Relaxed crystal structures

CeNiGe (P63/mmc), relaxed in r2SCAN:
{"group": "P6_3/mmc", "cell": {"a": 4.168, "c": 7.641}, "sites": [["Ce", "2a", 0, 0, 0], ["Ni", "2c", "1/3", "2/3", 0.25], ["Ge", "2d", "1/3", "2/3", 0.75]]}

CeAuGe (P63mc), relaxed in r2SCAN:
{"group": "P6_3mc", "cell": {"a": 4.471, "c": 8.047}, "sites": [["Ce", "2a", 0, 0, 0], ["Au", "2b", "1/3", "2/3", 0.2645], ["Ge", "2b", "1/3", "2/3", 0.7257]]}

LaAuGe (P63mc), relaxed in r2SCAN:
{"group": "P6_3mc", "cell": {"a": 4.49, "c": 8.217}, "sites": [["La", "2a", 0, 0, 0], ["Au", "2b", "1/3", "2/3", 0.2611], ["Ge", "2b", "1/3", "2/3", 0.7282]]}

LaPtGe (P-6m2), relaxed in r2SCAN:
{"group": "P-6m2", "cell": {"a": 4.354, "c": 4.203}, "sites": [["La", "1a", 0, 0, 0], ["Pt", "1d", "1/3", "2/3", 0.5], ["Ge", "1f", "2/3", "1/3", 0.5]]}

ThPtGe (P63mc), relaxed in r2SCAN:
{"group": "P6_3mc", "cell": {"a": 4.362, "c": 7.954}, "sites": [["Th", "2a", 0, 0, 0], ["Pt", "2b", "1/3", "2/3", 0.2744], ["Ge", "2b", "1/3", "2/3", 0.7343]]}

YPtGe (Pnma), relaxed in r2SCAN:
{"group": "Pnma", "cell": {"a": 7.041, "b": 4.353, "c": 7.585}, "sites": [["Y", "4c", -0.0029, 0.25, 0.7044], ["Pt", "4c", 0.2039, 0.25, 0.0836], ["Ge", "4c", 0.3103, 0.25, 0.411]]}

AcPtGe (P-6m2), relaxed in r2SCAN:
{"group": "P-6m2", "cell": {"a": 4.39, "c": 4.455}, "sites": [["Ac", "1a", 0, 0, 0], ["Pt", "1d", "1/3", "2/3", 0.5], ["Ge", "1f", "2/3", "1/3", 0.5]]}

ThIrGe (Pnma), relaxed in r2SCAN:
{"group": "Pnma", "cell": {"a": 7.243, "b": 4.39, "c": 7.758}, "sites": [["Th", "4c", -0.0109, 0.25, 0.7012], ["Ir", "4c", 0.2183, 0.25, 0.089], ["Ge", "4c", 0.3188, 0.25, 0.4169]]}

ThPdGe (P63mc), relaxed in r2SCAN:
{"group": "P6_3mc", "cell": {"a": 4.401, "c": 7.774}, "sites": [["Th", "2a", 0, 0, 0], ["Pd", "2b", "1/3", "2/3", 0.2747], ["Ge", "2b", "1/3", "2/3", 0.7298]]}

ThPtGe (P63mc), relaxed in HSE06:
{"group": "P6_3mc", "cell": {"a": 4.366, "c": 7.85}, "sites": [["Th", "2a", 0, 0, 0], ["Pt", "2b", "1/3", "2/3", 0.2737], ["Ge", "2b", "1/3", "2/3", 0.7316]]}

ThPtGe (P63/mmc), relaxed in r2SCAN:
{"group": "P6_3/mmc", "cell": {"a": 4.363, "c": 7.954}, "sites": [["Th", "2a", 0, 0, 0], ["Pt", "2c", "1/3", "2/3", 0.25], ["Ge", "2d", "1/3", "2/3", 0.75]]}

ThPtGe (I41md), relaxed in r2SCAN:
{"group": "I4_1md", "cell": {"a": 4.173, "c": 15.235}, "sites": [["Th", "4a", 0, 0, 0], ["Pt", "4a", 0, 0, 0.5812], ["Ge", "4a", 0, 0, 0.4175]]}

ThPtGe (P63/mmc), relaxed in r2SCAN:
{"group": "P6_3/mmc", "cell": {"a": 4.371, "c": 15.838}, "sites": [["Th", "2a", 0, 0, 0], ["Th", "2b", 0, 0, 0.25], ["Pt", "4f", "1/3", "2/3", 0.1321], ["Ge", "4f", "1/3", "2/3", 0.6183]]}
